Relaxed crystal structures

Ca2Ga4Si5O18 (Cccm), relaxed in r2SCAN:
{"group": "Cccm", "cell": {"a": 10.18, "b": 18.153, "c": 9.392}, "sites": [["Ca", "8h", 0, 0.1621, 0.25], ["Ga", "8k", 0.25, 0.25, 0.2512], ["Ga", "8l", 0.2002, 0.0431, 0], ["Si", "4a", 0, 0, 0.25], ["Si", "8l", 0.0843, 0.3138, 0], ["Si", "8l", 0.2212, 0.6353, 0], ["O", "8l", 0.069, 0.662, 0], ["O", "8l", 0.1864, 0.3804, 0], ["O", "8l", 0.2331, 0.5481, 0], ["O", "16m", 0.0866, 0.056, 0.1525], ["O", "16m", 0.1047, 0.2601, 0.1389], ["O", "16m", 0.2042, 0.171, 0.3609]]}

Mg2Al4Ge5O18 (Cccm), relaxed in r2SCAN:
{"group": "Cccm", "cell": {"a": 10.043, "b": 17.517, "c": 9.742}, "sites": [["Mg", "8h", 0, 0.1653, 0.25], ["Al", "8k", 0.25, 0.25, 0.2497], ["Al", "8l", 0.1795, 0.054, 0], ["Ge", "4a", 0, 0, 0.25], ["Ge", "8l", 0.0814, 0.3088, 0], ["Ge", "8l", 0.2472, 0.6349, 0], ["O", "8l", 0.08, 0.6585, 0], ["O", "8l", 0.1945, 0.3807, 0], ["O", "8l", 0.2721, 0.5396, 0], ["O", "16m", 0.0792, 0.069, 0.1476], ["O", "16m", 0.1058, 0.252, 0.1464], ["O", "16m", 0.1827, 0.1773, 0.3538]]}

Ca2Al4Si5O18 (Cccm), relaxed in r2SCAN:
{"group": "Cccm", "cell": {"a": 10.111, "b": 17.905, "c": 9.231}, "sites": [["Ca", "8h", 0, 0.1631, 0.25], ["Al", "8k", 0.25, 0.25, 0.2502], ["Al", "8l", 0.1966, 0.043, 0], ["Si", "4a", 0, 0, 0.25], ["Si", "8l", 0.0872, 0.3167, 0], ["Si", "8l", 0.2223, 0.6352, 0], ["O", "8l", 0.0668, 0.6581, 0], ["O", "8l", 0.1889, 0.385, 0], ["O", "8l", 0.2451, 0.5474, 0], ["O", "16m", 0.0881, 0.0558, 0.15], ["O", "16m", 0.1106, 0.2625, 0.1411], ["O", "16m", 0.2067, 0.174, 0.3588]]}

Mg2Ga4Si5O18 (Cccm), relaxed in r2SCAN:
{"group": "Cccm", "cell": {"a": 9.799, "b": 17.289, "c": 9.504}, "sites": [["Mg", "8h", 0, 0.1607, 0.25], ["Ga", "8k", 0.25, 0.25, 0.2511], ["Ga", "8l", 0.197, 0.0511, 0], ["Si", "4a", 0, 0, 0.25], ["Si", "8l", 0.0741, 0.3029, 0], ["Si", "8l", 0.2367, 0.6355, 0], ["O", "8l", 0.0836, 0.6708, 0], ["O", "8l", 0.1799, 0.3725, 0], ["O", "8l", 0.2338, 0.5442, 0], ["O", "16m", 0.083, 0.0623, 0.1536], ["O", "16m", 0.0972, 0.2486, 0.1393], ["O", "16m", 0.186, 0.1702, 0.3603]]}

Zn2Al4Si5O18 (Cccm), relaxed in r2SCAN:
{"group": "Cccm", "cell": {"a": 9.747, "b": 17.134, "c": 9.381}, "sites": [["Zn", "8h", 0, 0.1625, 0.25], ["Al", "8k", 0.25, 0.25, 0.25], ["Al", "8l", 0.1922, 0.0508, 0], ["Si", "4a", 0, 0, 0.25], ["Si", "8l", 0.0778, 0.3078, 0], ["Si", "8l", 0.2375, 0.6351, 0], ["O", "8l", 0.0795, 0.6642, 0], ["O", "8l", 0.1848, 0.3778, 0], ["O", "8l", 0.2501, 0.5434, 0], ["O", "16m", 0.0845, 0.0619, 0.1512], ["O", "16m", 0.1034, 0.2535, 0.1414], ["O", "16m", 0.191, 0.1736, 0.3583]]}
